Relaxed point defects in SrSn3O4 (P-62c)

Each is one defect in a periodic cell, named by the atoms that it adds and removes. Nearby atoms may have rearranged, and its site needn't be the most stable one. Unless it was free, the lattice is the bulk crystal's, which may come from another functional.

Sn in place of one O atom (O23Sn19Sr6, charge +1, atomic moments summing to 0.6 μB), loosely relaxed in r2SCAN:
48
Lattice="7.5012 0 -5.9704 -3.7506 6.4962 -5.9704 3.7506 6.4962 5.9704" pbc="T T T"
Sn 5.645 5.621 -7.527
Sn 3.743 8.699 -7.489
Sn 1.827 5.298 -7.424
Sn -2.639 6.648 -6.182
O 5.916 2.664 -5.957
O 2.434 3.847 -6.018
O 2.375 9.003 -5.978
O 6.254 10.445 -5.979
O 6.682 6.424 -5.908
O 0.042 8.834 -4.76
Sr 4.046 10.623 -4.718
Sr 0.066 4.048 -4.488
Sn 3.739 4.232 -4.468
Sn 1.811 7.721 -4.478
Sn 5.64 1.174 -4.438
Sr 7.38 4.41 -4.436
Sn 5.698 7.501 -4.436
O 7.547 8.588 -4.386
Sn 7.583 10.74 -4.393
O 3.758 2.121 -4.133
Sn -1.809 8.224 -3.988
O 6.091 2.599 -2.963
O 2.283 4.049 -2.986
O 6.658 6.38 -3.014
O 2.438 9.121 -2.983
O 6.052 10.502 -3.013
O -0.798 6.938 -2.78
Sn 1.969 11.289 -2.13
O -0.099 4.447 -1.781
Sn 1.763 5.444 -1.559
Sr 7.517 8.665 -1.559
Sr 3.821 2.425 -1.475
Sn 9.497 5.33 -1.503
Sn -0.103 2.391 -1.403
Sn 5.78 5.415 -1.422
Sn 3.784 8.573 -1.448
O 7.611 4.318 -1.344
Sr 0.105 8.625 -1.167
O 3.771 10.721 -1.183
O 6.729 6.736 -0.172
O 2.085 4.106 0.001
O 2.36 8.803 0.055
Sn 3.629 4.482 1.39
Sn 5.808 7.434 1.521
Sn 1.875 7.476 1.579
O 6.807 5.933 2.566
O 2.37 3.853 2.96
O 2.379 8.875 2.994

Sn in place of one O atom (O23Sn19Sr6, charge -1, atomic moments summing to 0.5 μB), loosely relaxed in r2SCAN:
48
Lattice="7.5012 0 -5.9704 -3.7506 6.4962 -5.9704 3.7506 6.4962 5.9704" pbc="T T T"
Sn 3.86 8.752 -7.588
Sn 1.869 5.366 -7.518
Sn 5.595 5.309 -7.387
O 6.004 2.432 -5.985
O 2.311 3.993 -6.02
O 6.593 6.481 -5.982
O 6.109 10.499 -6.027
O -1.183 6.159 -5.884
O 2.732 8.862 -5.91
Sr 7.527 4.336 -4.568
Sn -0.034 8.646 -4.557
O 7.527 8.619 -4.607
Sn 5.572 1.081 -4.465
Sr -0.043 4.35 -4.538
Sn 3.702 4.376 -4.519
Sn -2.358 7.147 -4.464
Sn 2.407 7.365 -4.508
Sr 3.778 10.732 -4.528
Sn 7.475 10.74 -4.469
O 3.732 2.214 -4.444
Sn 5.72 7.547 -4.42
O 2.662 8.875 -3.088
O 6.054 2.486 -2.966
O 2.246 4.058 -3.015
O -1.101 6.214 -3.05
O 6.726 6.496 -2.957
O 6.058 10.437 -3.003
Sr 3.713 2.276 -1.834
Sn 1.696 5.473 -1.599
O 3.779 10.834 -1.562
Sn 1.889 11.795 -1.618
Sn -0.071 2.182 -1.493
Sn 5.703 5.435 -1.484
Sn 3.851 8.72 -1.452
O -0.052 4.288 -1.362
O 7.503 4.36 -1.395
Sn 9.301 5.469 -1.435
Sr 7.497 8.66 -1.38
Sr 0.009 8.623 -1.267
O 2.272 4.357 -0.005
O 6.617 6.532 0.016
O 2.336 9.019 -0.042
Sn 3.638 4.91 1.486
Sn 5.617 7.609 1.488
Sn 1.904 7.667 1.482
O 2.136 4.38 2.848
O 6.582 6.593 3.043
O 2.274 9.035 2.983
